Relaxed point defects in PtGe (P63/mmc)

Each is one defect in a periodic cell, named by the atoms that it adds and removes. Nearby atoms may have rearranged, and its site needn't be the most stable one. Unless it was free, the lattice is the bulk crystal's, which may come from another functional.

As in place of one Pt atom (AsGe24Pt23), relaxed in r2SCAN:
48
Lattice="7.6708 0 -5.3788 -3.8354 6.6431 -5.3788 3.8354 6.6431 5.3788" pbc="T T T"
As 3.841 6.646 -10.721
Pt 3.84 6.645 -8.056
Ge 3.837 4.425 -6.752
Ge 1.919 7.759 -6.751
Ge 5.764 7.753 -6.751
Pt 5.689 3.215 -5.37
Pt 1.999 3.285 -5.358
Pt 3.841 6.646 -5.374
Pt 7.675 6.732 -5.357
Pt -0.056 6.76 -5.37
Pt 1.85 9.925 -5.358
Pt 5.888 9.964 -5.37
Ge 5.729 5.51 -4.12
Ge 1.912 5.579 -4.119
Ge 3.881 8.85 -4.121
Ge 7.651 2.232 -4.031
Ge -1.887 5.553 -4.03
Ge 5.757 12.153 -4.03
Ge 3.829 2.23 -3.87
Ge 7.672 8.844 -3.871
Ge 0.022 8.866 -3.872
Pt 9.5 3.35 -2.679
Pt -1.843 3.391 -2.679
Pt 5.792 3.398 -2.663
Pt 1.816 3.466 -2.684
Pt 7.606 6.481 -2.683
Pt 0.052 6.583 -2.663
Pt 3.84 6.647 -2.704
Pt 2.1 9.988 -2.684
Pt 5.678 9.957 -2.663
Pt 3.863 13.196 -2.679
Ge 1.958 1.163 -1.542
Ge 9.529 7.758 -1.544
Ge 0.034 11.015 -1.544
Ge 3.822 4.44 -1.358
Ge 5.76 7.733 -1.356
Ge 1.94 7.765 -1.355
Ge -0.002 4.431 -1.164
Ge 7.682 4.427 -1.163
Ge 3.843 11.082 -1.164
Pt 1.999 3.205 0.006
Pt 3.84 6.644 -0.04
Pt 7.743 6.774 0.006
Pt 1.782 9.962 0.006
Ge 1.92 5.515 1.283
Ge 5.78 5.548 1.284
Ge 3.822 8.873 1.282
Pt 3.84 6.645 2.659

As in place of one Ge atom (AsGe23Pt24), relaxed in r2SCAN:
48
Lattice="7.6708 0 -5.3788 -3.8354 6.6431 -5.3788 3.8354 6.6431 5.3788" pbc="T T T"
Pt 3.897 6.602 -8.03
Ge 3.847 4.435 -6.739
Ge 1.917 7.748 -6.719
Ge 5.769 7.743 -6.576
Pt 1.891 3.426 -5.379
Pt 5.722 3.394 -5.42
Pt 0.008 6.561 -5.373
Pt 2.022 9.973 -5.402
Pt 5.666 10.024 -5.365
Pt 7.618 13.218 -5.358
Pt 3.782 6.668 -5.337
Ge 0.023 8.87 -4.195
Ge 3.821 2.226 -4.126
Ge 5.748 5.551 -4.071
Ge 7.68 8.849 -4.143
As 7.681 2.221 -4.039
Ge -1.906 5.522 -3.999
Ge 3.834 8.858 -3.978
Ge 1.915 5.546 -3.903
Ge 5.755 12.163 -3.92
Pt 3.815 0.092 -2.689
Pt 1.904 3.205 -2.694
Pt 5.689 3.31 -2.712
Pt 3.913 6.664 -2.651
Pt 7.595 6.683 -2.687
Pt -0.058 6.783 -2.685
Pt -1.802 9.903 -2.676
Pt 1.856 9.931 -2.715
Pt 5.809 9.879 -2.68
Ge 0 4.445 -1.47
Ge 7.685 4.428 -1.459
Ge 3.836 11.081 -1.47
Ge 3.847 4.412 -1.376
Ge 1.929 7.757 -1.344
Ge 9.584 7.75 -1.349
Ge -0.006 11.091 -1.341
Ge 1.923 1.119 -1.209
Ge 5.76 7.747 -1.2
Pt 1.939 3.462 -0.007
Pt 0.102 6.527 0.004
Pt 3.769 6.587 0.025
Pt 7.746 6.587 0.007
Pt 1.955 10.023 -0.038
Ge 5.753 5.536 1.347
Ge 3.836 8.855 1.258
Ge 1.941 5.548 1.523
Pt 1.935 9.902 2.647
Pt 3.899 6.746 2.713
